Relaxed surfaces of CeCu4Cd (F-43m)

Miller indices refer to the conventional cell with roughly a = 7.3 Å. A slab's termination, or an adsorbate's site, needn't be the most stable one. Unless it was free, the lattice is the bulk crystal's, which may come from another functional.

A (111) slab (4 Cd, 4 Ce and 16 Cu atoms), relaxed in RPBE with the first 14 atoms held:
24
Lattice="5.2256 0 0 0 9.0496 0 0 0 23.5979" pbc="T T F"
Cu 0 3.013 6.704
Cu 2.613 7.538 6.704
Ce 2.613 4.522 6.988
Ce 0 9.046 6.988
Cu 2.613 0.037 8.7
Cu 1.341 2.24 8.699
Cu 3.884 2.24 8.699
Cu 0 4.562 8.7
Cu 1.272 6.765 8.699
Cu 3.954 6.765 8.699
Cd 2.613 4.523 10.292
Cd 0 9.048 10.292
Cu 2.613 1.506 10.806
Cu 0 6.031 10.806
Ce 0 3.014 11.387
Ce 2.613 7.539 11.387
Cu 1.301 0.749 13.02
Cu 3.925 0.749 13.02
Cu 2.613 3.021 13.021
Cu 1.312 5.273 13.02
Cu 3.913 5.273 13.02
Cu 0 7.546 13.021
Cd 0 3.014 14.43
Cd 2.613 7.539 14.43

A (111) slab with C added as an adsorbate (1 C, 4 Cd, 4 Ce and 16 Cu atoms), relaxed in RPBE with the first 14 atoms held:
25
Lattice="5.2256 0 0 0 9.0496 0 0 0 23.5979" pbc="T T F"
Cd 0 3.014 6.695
Cd 2.613 7.539 6.695
Cu 1.299 0.748 8.092
Cu 3.926 0.748 8.092
Cu 2.613 3.022 8.089
Cu 1.313 5.273 8.092
Cu 3.912 5.273 8.092
Cu 0 7.546 8.089
Ce 0 3.015 9.74
Ce 2.613 7.54 9.74
Cu 2.613 1.506 10.292
Cu 0 6.031 10.292
Cd 2.613 4.523 10.806
Cd 0 9.048 10.806
Cu 1.262 2.274 12.212
Cu 3.914 2.199 12.39
Cu 5.204 4.556 12.378
Cu 1.34 6.748 12.42
Cu 4.008 6.77 12.381
Cu 2.757 9.035 12.488
C 2.365 1.65 13.866
Ce 0.458 0.27 14.23
Ce 2.557 4.01 14.252
Cu 5.187 3.056 14.394
Cu 2.759 7.299 14.41

A (111) slab with C added as an adsorbate (1 C, 4 Cd, 4 Ce and 16 Cu atoms), relaxed in RPBE with the first 14 atoms held:
25
Lattice="5.2256 0 0 0 9.0496 0 0 0 23.5979" pbc="T T F"
Cu 0 3.013 6.704
Cu 2.613 7.538 6.704
Ce 2.613 4.522 6.988
Ce 0 9.046 6.988
Cu 2.613 0.037 8.7
Cu 1.341 2.24 8.699
Cu 3.884 2.24 8.699
Cu 0 4.562 8.7
Cu 1.272 6.765 8.699
Cu 3.954 6.765 8.699
Cd 2.613 4.523 10.292
Cd 0 9.048 10.292
Cu 2.613 1.506 10.806
Cu 0 6.031 10.806
Ce 0 3.053 11.412
Ce 2.613 7.456 11.711
C 0 6.403 12.675
Cu 1.304 0.914 13.02
Cu 3.922 0.914 13.02
Cu 2.613 3.058 13.043
Cu 1.35 5.165 13.289
Cu 3.875 5.165 13.289
Cu 0 7.979 13.702
Cd 0 2.97 14.507
Cd 2.613 8.216 14.84

A (111) slab (4 Cd, 4 Ce and 16 Cu atoms), relaxed in RPBE with the first 14 atoms held:
24
Lattice="5.2256 0 0 0 9.0496 0 0 0 23.5979" pbc="T T F"
Cd 0 3.014 6.695
Cd 2.613 7.539 6.695
Cu 1.299 0.748 8.092
Cu 3.926 0.748 8.092
Cu 2.613 3.022 8.089
Cu 1.313 5.273 8.092
Cu 3.912 5.273 8.092
Cu 0 7.546 8.089
Ce 0 3.015 9.74
Ce 2.613 7.54 9.74
Cu 2.613 1.506 10.292
Cu 0 6.031 10.292
Cd 2.613 4.523 10.806
Cd 0 9.048 10.806
Cu 2.628 0.028 12.399
Cu 1.346 2.234 12.393
Cu 3.894 2.234 12.396
Cu 0.005 4.554 12.396
Cu 1.285 6.759 12.398
Cu 3.963 6.76 12.397
Ce 2.619 4.507 14.106
Ce 0.025 9.039 14.105
Cu 0.008 3.004 14.39
Cu 2.635 7.524 14.394
